Relaxed structures from a DFT study of interstitial Cu at the perfect screw dislocation in Si (Fd-3m)

They can include metastable forms and reference structures, such as a clean host or a free molecule. Learned potentials proposed many of the starting structures, and made any amorphous part.

The defect in the dipole's cell (CuSi576, charge +1), relaxed in r2SCAN:
577
Lattice="20.3435 -18.8596 1.9249 19.8426 18.8596 -1.9245 0 0 15.3992" pbc="T T T"
Si 28.887 9.816 -0.953
Si 13.283 8.963 -0.688
Si 26.653 9.075 -0.731
Si 13.278 6.608 -0.624
Si 24.411 13.008 -0.573
Si 17.761 5.875 -0.459
Si 24.434 5.926 -0.529
Si 19.972 9.038 -0.491
Si 15.502 9.769 -0.55
Si 22.193 9.843 -0.533
Si 15.503 12.127 -0.517
Si 22.188 12.201 -0.483
Si 19.979 6.682 -0.448
Si 17.721 12.928 -0.446
Si 17.789 3.521 -0.318
Si 17.706 15.284 -0.317
Si 19.915 16.101 -0.292
Si 15.734 0.363 -0.027
Si 39.07 0.398 0.009
Si 19.852 18.452 -0.047
Si 13.569 -0.453 0.05
Si 5.598 0.441 0.081
Si 28.782 0.537 0.287
Si 24.642 -3.506 0.397
Si 13.503 -2.812 0.361
Si 5.487 2.785 0.36
Si 34.501 3.47 0.436
Si 26.864 -2.697 0.54
Si 11.318 -3.702 0.645
Si 32.254 2.664 0.558
Si 7.718 3.508 0.609
Si 11.305 -6.021 0.72
Si 7.71 5.883 0.705
Si 29.142 -6.67 0.839
Si 30.007 6.674 0.851
Si 30.018 9.033 0.924
Si 9.053 -6.685 1.046
Si 9.924 9.015 0.972
Si 9.925 6.651 1.051
Si 31.358 -5.902 1.185
Si 27.757 6.006 1.174
Si 12.16 9.758 1.192
Si 25.543 9.849 1.242
Si 31.35 -3.525 1.283
Si 27.743 3.687 1.25
Si 14.408 5.843 1.348
Si 25.544 12.213 1.302
Si 6.763 -2.665 1.379
Si 12.203 2.677 1.351
Si 16.63 6.643 1.441
Si 23.32 6.707 1.407
Si 16.624 9 1.391
Si 23.316 9.064 1.375
Si 18.845 9.804 1.433
Si 14.376 12.91 1.393
Si 4.545 -3.488 1.501
Si 33.585 -2.806 1.529
Si 25.559 2.793 1.532
Si 14.424 3.485 1.494
Si 21.101 5.902 1.484
Si 18.838 12.159 1.474
Si 21.056 12.965 1.465
Si 10.285 -0.55 1.603
Si 18.913 2.734 1.64
Si 21.124 3.546 1.617
Si 21.03 15.319 1.605
Si 33.448 -0.46 1.834
Si 25.498 0.435 1.841
Si 23.333 -0.383 1.918
Si 2.199 0.416 1.905
Si 12.404 0.353 1.885
Si 18.987 0.384 1.906
Si 35.71 0.374 1.946
Si 16.78 -0.432 1.956
Si 6.676 -0.34 2.028
Si 19.166 -16.117 2.196
Si 21.377 -15.302 2.206
Si 21.276 -3.542 2.21
Si 16.831 -2.785 2.188
Si 21.349 -12.948 2.335
Si 19.086 -6.702 2.34
Si 14.619 -3.589 2.292
Si 23.487 -2.725 2.256
Si 35.663 2.728 2.31
Si 4.364 3.575 2.287
Si 16.884 -12.223 2.376
Si 23.568 -12.147 2.41
Si 16.872 -9.862 2.426
Si 23.565 -9.789 2.442
Si 19.096 -9.059 2.383
Si 14.631 -5.944 2.422
Si 21.305 -5.896 2.35
Si 14.653 -13.011 2.458
Si 25.789 -6.628 2.515
Si 10.154 -2.774 2.513
Si 12.41 -9.089 2.625
Si 25.785 -8.984 2.579
Si 12.415 -6.741 2.632
Si 28.038 -3.496 2.584
Si 31.123 3.503 2.596
Si 28.026 -5.864 2.704
Si 8.813 2.867 2.656
Si 31.141 5.863 2.708
Si 28.8 0.561 2.811
Si 8.711 0.561 2.932
Si 28.889 9.83 2.904
Si 7.933 -5.867 3.037
Si 11.058 5.848 3.045
Si 32.506 -6.75 3.109
Si 28.884 2.866 3.097
Si 26.659 9.075 3.147
Si 7.946 -3.498 3.155
Si 30.246 -2.771 3.229
Si 11.061 3.482 3.184
Si 13.282 6.633 3.232
Si 26.656 6.717 3.161
Si 13.276 8.996 3.167
Si 24.434 5.932 3.33
Si 15.502 9.779 3.299
Si 22.19 9.836 3.314
Si 15.495 12.136 3.331
Si 24.408 12.997 3.266
Si 17.755 5.867 3.389
Si 19.974 6.674 3.398
Si 19.97 9.03 3.354
Si 22.187 12.193 3.363
Si 17.715 12.935 3.407
Si 34.708 -3.593 3.451
Si 36.925 -2.803 3.549
Si 3.396 -2.72 3.483
Si 15.562 2.697 3.476
Si 17.778 3.511 3.527
Si 24.45 3.577 3.457
Si 17.697 15.291 3.541
Si 22.241 2.766 3.564
Si 19.907 16.105 3.563
Si 26.765 -0.343 3.713
Si 36.894 -0.456 3.803
Si 3.242 -0.38 3.82
Si 15.605 0.355 3.831
Si 22.289 0.416 3.832
Si 39.091 0.388 3.833
Si 19.835 18.454 3.83
Si 13.38 -0.46 3.932
Si 20.099 -0.404 3.859
Si 5.407 0.436 3.899
Si 32.49 0.377 3.882
Si 22.498 -16.094 4.105
Si 17.95 -3.57 4.127
Si 20.161 -2.755 4.106
Si 30.376 -0.548 4.139
Si 18.041 -15.334 4.152
Si 24.633 -3.489 4.243
Si 13.489 -2.804 4.21
Si 5.474 2.794 4.212
Si 18.008 -12.98 4.284
Si 24.687 -12.931 4.337
Si 20.23 -12.177 4.27
Si 20.221 -9.82 4.311
Si 15.754 -6.726 4.334
Si 22.437 -6.658 4.3
Si 17.972 -5.925 4.259
Si 34.51 3.505 4.284
Si 13.533 -12.243 4.442
Si 15.756 -9.083 4.367
Si 22.444 -9.017 4.352
Si 24.66 -5.851 4.396
Si 26.853 -2.668 4.362
Si 32.289 2.697 4.412
Si 26.91 -12.151 4.508
Si 13.538 -9.887 4.502
Si 26.91 -9.796 4.52
Si 11.258 -3.526 4.46
Si 7.658 3.684 4.496
Si 11.264 -5.901 4.557
Si 7.669 6.003 4.571
Si 29.145 -6.687 4.694
Si 30.01 6.661 4.699
Si 29.139 -9.045 4.767
Si 9.928 9.023 4.823
Si 30.015 9.022 4.77
Si 9.049 -6.666 4.904
Si 9.921 6.665 4.897
Si 31.397 -6.024 5.019
Si 27.797 5.888 5.039
Si 31.409 -3.705 5.094
Si 27.797 3.513 5.141
Si 12.157 9.773 5.069
Si 25.528 9.873 5.091
Si 6.773 -2.697 5.199
Si 12.213 2.647 5.229
Si 14.407 5.83 5.195
Si 16.625 8.998 5.238
Si 23.31 9.066 5.226
Si 25.53 12.226 5.156
Si 4.552 -3.505 5.338
Si 14.432 3.468 5.348
Si 21.094 5.906 5.333
Si 16.629 6.639 5.291
Si 23.311 6.709 5.259
Si 18.848 9.799 5.279
Si 18.845 12.155 5.317
Si 14.38 12.91 5.253
Si 21.064 12.968 5.312
Si 33.592 -2.813 5.381
Si 25.569 2.786 5.386
Si 21.043 15.324 5.448
Si 8.691 0.531 5.452
Si 18.904 2.735 5.486
Si 21.115 3.551 5.465
Si 33.661 -0.456 5.699
Si 6.573 -0.373 5.731
Si 18.967 0.384 5.731
Si 25.684 0.442 5.659
Si 16.777 -0.436 5.759
Si 23.46 -0.375 5.76
Si 2.199 0.415 5.805
Si 35.822 0.365 5.763
Si 12.301 0.322 5.878
Si 19.169 -16.123 6.035
Si 16.824 -2.786 6.028
Si 21.381 -15.313 6.052
Si 14.614 -3.595 6.136
Si 21.287 -3.531 6.064
Si 23.503 -2.717 6.115
Si 35.677 2.705 6.122
Si 4.359 3.574 6.143
Si 21.354 -12.957 6.184
Si 16.884 -12.206 6.233
Si 19.1 -9.049 6.236
Si 19.092 -6.693 6.194
Si 21.312 -5.887 6.202
Si 14.66 -13.001 6.335
Si 23.573 -12.155 6.26
Si 16.878 -9.85 6.28
Si 23.565 -9.799 6.291
Si 14.63 -5.949 6.263
Si 12.405 -9.09 6.447
Si 25.792 -9.017 6.423
Si 12.407 -6.732 6.433
Si 25.784 -6.654 6.358
Si 28.005 -3.503 6.406
Si 8.821 2.753 6.363
Si 28.009 -5.87 6.545
Si 10.163 -2.884 6.506
Si 31.114 3.491 6.452
Si 31.131 5.859 6.562
Si 30.355 -0.58 6.66
Si 28.886 9.818 6.749
Si 10.267 -0.578 6.782
Si 7.916 -5.862 6.896
Si 30.252 -2.887 6.932
Si 11.041 5.844 6.887
Si 32.501 -6.732 7.006
Si 7.916 -3.497 7.035
Si 11.029 3.476 7.007
Si 26.647 6.727 6.963
Si 13.283 8.962 7.011
Si 26.653 9.076 6.97
Si 28.907 2.759 7.082
Si 13.278 6.607 7.075
Si 15.502 9.769 7.149
Si 24.411 13.008 7.127
Si 17.761 5.875 7.241
Si 24.433 5.927 7.172
Si 19.972 9.038 7.208
Si 22.193 9.843 7.167
Si 15.503 12.126 7.179
Si 22.188 12.201 7.217
Si 34.708 -3.596 7.303
Si 3.417 -2.722 7.324
Si 15.579 2.705 7.335
Si 24.443 3.572 7.303
Si 19.979 6.681 7.252
Si 17.724 12.921 7.25
Si 36.918 -2.789 7.408
Si 22.233 2.766 7.406
Si 17.789 3.521 7.382
Si 17.709 15.273 7.372
Si 19.917 16.1 7.406
Si 32.387 0.325 7.567
Si 22.285 0.413 7.635
Si 19.865 18.452 7.644
Si 3.377 -0.379 7.676
Si 20.079 -0.404 7.686
Si 26.659 -0.373 7.705
Si 36.879 -0.438 7.667
Si 15.734 0.363 7.673
Si 39.065 0.387 7.707
Si 13.569 -0.453 7.75
Si 5.6 0.441 7.779
Si 22.491 -16.092 7.965
Si 18.043 -15.335 7.992
Si 17.941 -3.565 7.974
Si 20.153 -2.754 7.951
Si 28.776 0.534 7.981
Si 18.015 -12.982 8.128
Si 20.233 -12.178 8.116
Si 17.965 -5.92 8.108
Si 24.641 -3.506 8.097
Si 13.504 -2.812 8.061
Si 5.487 2.785 8.06
Si 34.52 3.474 8.099
Si 24.69 -12.931 8.197
Si 20.223 -9.823 8.158
Si 15.751 -9.079 8.219
Si 22.444 -9.02 8.2
Si 15.745 -6.723 8.186
Si 22.436 -6.664 8.15
Si 24.659 -5.864 8.243
Si 26.862 -2.697 8.237
Si 32.302 2.649 8.221
Si 13.52 -12.222 8.296
Si 11.319 -3.703 8.345
Si 7.718 3.508 8.309
Si 26.905 -12.13 8.406
Si 13.522 -9.86 8.354
Si 26.907 -9.78 8.398
Si 11.306 -6.022 8.42
Si 7.71 5.882 8.404
Si 29.142 -6.674 8.538
Si 29.143 -9.037 8.618
Si 30.009 6.674 8.552
Si 30.019 9.033 8.625
Si 9.053 -6.684 8.746
Si 9.924 9.014 8.671
Si 9.925 6.65 8.751
Si 31.357 -5.908 8.883
Si 27.744 3.688 8.95
Si 27.758 6.007 8.874
Si 12.16 9.756 8.892
Si 25.543 9.85 8.943
Si 31.35 -3.534 8.975
Si 14.408 5.843 9.048
Si 25.544 12.214 9.003
Si 6.763 -2.665 9.079
Si 12.203 2.677 9.051
Si 16.63 6.643 9.141
Si 23.32 6.707 9.108
Si 16.624 9 9.091
Si 23.316 9.064 9.075
Si 18.845 9.803 9.133
Si 14.378 12.905 9.093
Si 4.545 -3.489 9.201
Si 33.579 -2.807 9.229
Si 25.561 2.794 9.232
Si 14.423 3.485 9.194
Si 21.101 5.902 9.184
Si 18.838 12.159 9.174
Si 21.056 12.965 9.165
Si 10.285 -0.55 9.303
Si 18.913 2.735 9.341
Si 21.124 3.546 9.319
Si 21.03 15.319 9.304
Si 33.471 -0.462 9.509
Si 25.495 0.435 9.539
Si 23.331 -0.383 9.618
Si 2.207 0.416 9.602
Si 12.404 0.353 9.584
Si 18.987 0.385 9.606
Si 35.692 0.365 9.581
Si 16.78 -0.432 9.656
Si 6.676 -0.34 9.728
Si 19.16 -16.122 9.885
Si 21.371 -15.305 9.904
Si 21.276 -3.541 9.91
Si 16.831 -2.785 9.887
Si 21.348 -12.95 10.035
Si 19.087 -6.7 10.04
Si 21.306 -5.895 10.05
Si 14.619 -3.589 9.992
Si 23.486 -2.725 9.955
Si 35.657 2.705 9.969
Si 4.362 3.575 9.986
Si 16.88 -12.218 10.076
Si 23.567 -12.148 10.109
Si 16.875 -9.86 10.126
Si 23.565 -9.79 10.142
Si 19.096 -9.057 10.083
Si 14.631 -5.944 10.122
Si 14.657 -13.022 10.166
Si 25.788 -6.63 10.214
Si 10.154 -2.774 10.212
Si 12.411 -9.088 10.327
Si 25.785 -8.985 10.279
Si 12.416 -6.74 10.333
Si 28.034 -3.5 10.281
Si 31.145 3.485 10.262
Si 28.025 -5.867 10.402
Si 8.813 2.867 10.356
Si 31.148 5.85 10.4
Si 28.792 0.564 10.498
Si 8.71 0.561 10.632
Si 28.889 9.83 10.604
Si 7.933 -5.866 10.738
Si 11.058 5.848 10.744
Si 32.507 -6.753 10.806
Si 28.9 2.867 10.788
Si 26.66 9.075 10.847
Si 7.946 -3.498 10.856
Si 30.245 -2.784 10.919
Si 11.061 3.482 10.884
Si 13.282 6.633 10.932
Si 26.657 6.718 10.86
Si 13.276 8.995 10.868
Si 24.435 5.932 11.031
Si 15.502 9.777 11
Si 22.19 9.836 11.014
Si 15.497 12.134 11.03
Si 24.408 12.998 10.966
Si 34.709 -3.598 11.143
Si 17.754 5.868 11.089
Si 19.974 6.675 11.098
Si 19.969 9.031 11.056
Si 22.187 12.193 11.064
Si 17.716 12.936 11.107
Si 36.93 -2.817 11.236
Si 3.396 -2.72 11.183
Si 15.562 2.697 11.176
Si 17.778 3.511 11.227
Si 24.452 3.577 11.157
Si 17.697 15.293 11.238
Si 22.242 2.766 11.265
Si 19.908 16.104 11.264
Si 36.92 -0.467 11.393
Si 26.763 -0.343 11.411
Si 3.243 -0.38 11.521
Si 15.605 0.355 11.531
Si 22.289 0.416 11.532
Si 39.106 0.386 11.524
Si 19.835 18.454 11.529
Si 13.38 -0.46 11.632
Si 20.099 -0.403 11.56
Si 5.408 0.436 11.6
Si 32.488 0.369 11.555
Si 22.496 -16.095 11.802
Si 18.031 -15.343 11.842
Si 17.95 -3.57 11.827
Si 20.161 -2.755 11.806
Si 30.374 -0.557 11.806
Si 24.632 -3.489 11.942
Si 13.489 -2.804 11.91
Si 5.473 2.794 11.911
Si 18.007 -12.987 11.978
Si 24.688 -12.932 12.037
Si 20.228 -12.18 11.969
Si 20.22 -9.822 12.01
Si 15.754 -6.727 12.034
Si 22.436 -6.659 12
Si 17.972 -5.925 11.959
Si 34.504 3.487 11.951
Si 13.536 -12.243 12.137
Si 15.756 -9.084 12.067
Si 22.443 -9.018 12.052
Si 24.659 -5.851 12.095
Si 26.852 -2.668 12.058
Si 32.286 2.685 12.1
Si 26.91 -12.151 12.208
Si 13.538 -9.888 12.204
Si 26.909 -9.796 12.22
Si 11.258 -3.526 12.16
Si 7.658 3.684 12.196
Si 11.264 -5.9 12.257
Si 7.669 6.003 12.27
Si 29.144 -6.688 12.392
Si 30.014 6.653 12.391
Si 29.139 -9.047 12.466
Si 9.928 9.024 12.523
Si 30.017 9.017 12.468
Si 9.049 -6.667 12.605
Si 9.922 6.666 12.597
Si 31.398 -6.03 12.718
Si 27.799 5.887 12.737
Si 31.407 -3.711 12.789
Si 27.807 3.512 12.833
Si 12.157 9.774 12.77
Si 25.528 9.873 12.79
Si 6.773 -2.697 12.9
Si 12.213 2.648 12.929
Si 14.407 5.831 12.895
Si 16.625 8.998 12.939
Si 23.31 9.066 12.926
Si 25.53 12.226 12.856
Si 4.552 -3.505 13.038
Si 14.432 3.468 13.047
Si 21.094 5.906 13.033
Si 16.63 6.639 12.991
Si 23.311 6.709 12.958
Si 18.847 9.802 12.981
Si 18.843 12.159 13.02
Si 14.381 12.905 12.955
Si 21.063 12.968 13.012
Si 33.596 -2.833 13.084
Si 25.576 2.786 13.084
Si 21.042 15.325 13.15
Si 8.691 0.531 13.153
Si 18.904 2.735 13.185
Si 21.115 3.551 13.164
Si 33.664 -0.474 13.36
Si 6.572 -0.373 13.433
Si 35.887 0.317 13.364
Si 18.966 0.384 13.431
Si 25.686 0.441 13.358
Si 16.777 -0.436 13.459
Si 23.461 -0.375 13.46
Si 2.199 0.415 13.506
Si 12.301 0.323 13.578
Si 19.166 -16.126 13.726
Si 16.824 -2.786 13.727
Si 21.379 -15.314 13.75
Si 14.614 -3.595 13.836
Si 21.287 -3.531 13.764
Si 23.504 -2.717 13.815
Si 35.686 2.688 13.784
Si 4.359 3.574 13.842
Si 21.354 -12.958 13.882
Si 16.882 -12.213 13.927
Si 19.099 -9.051 13.935
Si 19.092 -6.695 13.893
Si 21.312 -5.888 13.902
Si 14.66 -13.014 14.026
Si 23.573 -12.155 13.959
Si 16.877 -9.855 13.978
Si 23.565 -9.799 13.99
Si 14.63 -5.949 13.962
Si 12.404 -9.089 14.146
Si 25.792 -9.017 14.122
Si 12.407 -6.732 14.134
Si 25.783 -6.655 14.058
Si 28.001 -3.504 14.104
Si 8.822 2.753 14.062
Si 31.118 3.487 14.141
Si 28.009 -5.871 14.244
Si 10.163 -2.883 14.206
Si 30.312 -0.6 14.31
Si 31.129 5.856 14.259
Si 10.267 -0.578 14.482
Si 7.916 -5.862 14.596
Si 30.253 -2.9 14.631
Si 11.041 5.844 14.587
Si 32.5 -6.731 14.707
Si 7.916 -3.497 14.734
Si 11.029 3.477 14.706
Si 26.648 6.726 14.661
Si 28.911 2.76 14.782
Si 34.71 -3.601 15.008
Si 3.416 -2.721 15.024
Si 15.579 2.705 15.034
Si 24.445 3.571 15.001
Si 36.916 -2.793 15.11
Si 22.234 2.765 15.104
Cu 34.567 0.954 15.243
Si 32.281 0.324 15.317
Si 22.286 0.413 15.335
Si 3.374 -0.378 15.379
Si 20.079 -0.404 15.385
Si 26.663 -0.373 15.405
Si 36.885 -0.438 15.357
Si 22.49 -16.092 15.664
Si 18.055 -15.345 15.698
Si 17.941 -3.565 15.674
Si 20.153 -2.754 15.651
Si 18.01 -12.988 15.824
Si 20.231 -12.182 15.814
Si 22.436 -6.665 15.85
Si 17.965 -5.922 15.807
Si 24.69 -12.93 15.896
Si 20.221 -9.826 15.857
Si 15.751 -9.081 15.917
Si 22.443 -9.022 15.9
Si 15.745 -6.724 15.885
Si 24.659 -5.864 15.943
Si 13.517 -12.226 15.982
Si 26.905 -12.129 16.106
Si 13.522 -9.861 16.052
Si 26.908 -9.778 16.097
Si 29.144 -9.035 16.318
